Relaxed structures from a DFT study of gaseous Si3Cl8; name: octachlorotrisilane

They can include metastable forms and fragments. An ion may have rearranged or come apart. Learned potentials proposed many of the starting structures.

The neutral form of the molecule with SMILES Cl[Si](Cl)(Cl)[Si](Cl)(Cl)[Si](Cl)(Cl)Cl (8 Cl and 3 Si atoms, singlet), relaxed in ωB97X-D3(BJ):
11
pbc="F F F"
Cl 1.796 0.573 2.352
Si 1.56 -0.816 0.891
Cl 3.376 -1.387 0.193
Cl 0.578 -2.425 1.642
Si 0.323 0.091 -0.841
Cl 0.159 -1.32 -2.303
Cl 1.314 1.736 -1.527
Si -1.812 0.745 -0.236
Cl -2.747 1.555 -1.842
Cl -2.851 -0.87 0.417
Cl -1.696 2.118 1.254

The cation of the molecule with SMILES Cl[Si](Cl)(Cl)[Si](Cl)(Cl)[Si](Cl)(Cl)Cl (8 Cl and 3 Si atoms, charge +1, doublet), relaxed in ωB97X-D3(BJ):
11
pbc="F F F"
Cl 1.083 0.284 2.505
Si 1.401 -0.919 0.949
Cl 3.3 -0.979 0.334
Cl 0.546 -2.712 1.101
Si 0.389 0.111 -1.019
Cl 0.158 -1.287 -2.42
Cl 1.395 1.724 -1.618
Si -1.739 0.823 -0.067
Cl -2.757 1.13 -1.758
Cl -2.445 -0.667 1.052
Cl -1.331 2.491 0.942

The anion of the molecule with SMILES Cl[Si](Cl)(Cl)[Si](Cl)(Cl)[Si](Cl)(Cl)Cl (8 Cl and 3 Si atoms, charge -1, doublet), relaxed in ωB97X-D3(BJ):
11
pbc="F F F"
Cl 2.428 0.265 2.439
Si 1.935 -0.952 0.835
Cl 3.781 -1.442 -0.012
Cl 1.28 -2.728 1.681
Si 0.115 0.032 -0.298
Cl -0.037 -1.393 -1.836
Cl 1.147 1.7 -1.056
Si -2.064 0.916 -0.499
Cl -2.917 1.687 -2.245
Cl -3.406 -0.54 0.115
Cl -2.263 2.455 0.876

The neutral form of the molecule with SMILES Cl[Si](Cl)[Si](Cl)(Cl)[Si](Cl)(Cl)Cl (7 Cl and 3 Si atoms, doublet), relaxed in ωB97X-D3(BJ):
10
pbc="F F F"
Cl -1.19 2.803 -0.516
Si -2.028 1.109 0.271
Cl -1.943 1.203 2.312
Si -0.712 -0.679 -0.431
Cl -0.977 -0.918 -2.439
Cl -1.309 -2.346 0.581
Si 1.548 -0.366 -0.037
Cl 1.797 0.167 1.906
Cl 2.564 -2.082 -0.41
Cl 2.251 1.11 -1.237

The cation of the molecule with SMILES Cl[Si](Cl)[Si](Cl)(Cl)[Si](Cl)(Cl)Cl (7 Cl and 3 Si atoms, charge +1, singlet), relaxed in ωB97X-D3(BJ):
10
pbc="F F F"
Cl -0.61 3.178 -0.787
Si 0.381 1.459 -0.68
Cl 2.083 1.411 -1.714
Si 0.287 0.134 1.233
Cl -1.145 0.802 2.467
Cl 2.053 -0.261 2.081
Si -0.553 -1.554 -0.135
Cl 0.784 -2.781 -0.956
Cl -2.33 -2.371 0.212
Cl -0.948 -0.017 -1.722

The anion of the molecule with SMILES Cl[Si](Cl)[Si](Cl)(Cl)[Si](Cl)(Cl)Cl (7 Cl and 3 Si atoms, charge -1, singlet), relaxed in ωB97X-D3(BJ):
10
pbc="F F F"
Cl -0.618 2.585 -0.557
Si -2.334 1.24 -0.297
Cl -2.256 1.013 1.868
Si -0.798 -0.533 -0.551
Cl -0.378 -0.97 -2.553
Cl -1.388 -2.353 0.278
Si 1.381 -0.268 0.261
Cl 1.502 0.59 2.112
Cl 2.293 -2.112 0.432
Cl 2.596 0.808 -0.993

The neutral form of the molecule with SMILES Cl[Si]([Si](Cl)(Cl)Cl)[Si](Cl)(Cl)Cl (7 Cl and 3 Si atoms, doublet), relaxed in ωB97X-D3(BJ):
10
pbc="F F F"
Cl -0.782 -1.736 1.978
Si -0.249 -1.11 0.101
Si -1.79 0.47 -0.586
Cl -3.643 -0.359 -0.63
Cl -1.815 2.06 0.679
Cl -1.284 1.109 -2.447
Si 1.908 -0.289 0.209
Cl 2.469 0.321 -1.646
Cl 3.161 -1.751 0.852
Cl 2.026 1.284 1.489

The cation of the molecule with SMILES Cl[Si]([Si](Cl)(Cl)Cl)[Si](Cl)(Cl)Cl (7 Cl and 3 Si atoms, charge +1, singlet), relaxed in ωB97X-D3(BJ):
10
pbc="F F F"
Cl 0.294 -1.511 2.308
Si 0.094 -0.497 0.605
Si -1.93 0.576 0.178
Cl -3.349 -0.834 0.137
Cl -2.16 1.888 1.676
Cl -1.668 1.475 -1.6
Si 1.84 -0.615 -0.821
Cl 1.754 0.014 -2.696
Cl 3.465 -1.635 -0.333
Cl 1.659 1.139 0.546

The anion of the molecule with SMILES Cl[Si]([Si](Cl)(Cl)Cl)[Si](Cl)(Cl)Cl (7 Cl and 3 Si atoms, charge -1, singlet), relaxed in ωB97X-D3(BJ):
10
pbc="F F F"
Cl 0.315 -0.424 2.621
Si 0.109 -1.374 0.681
Si -1.715 -0.094 0.029
Cl -1.832 1.938 0.39
Cl -2.113 -0.302 -1.995
Cl -3.418 -0.833 0.968
Si 1.673 -0.02 -0.373
Cl 1.674 -0.311 -2.426
Cl 3.574 -0.611 0.231
Cl 1.732 2.032 -0.127
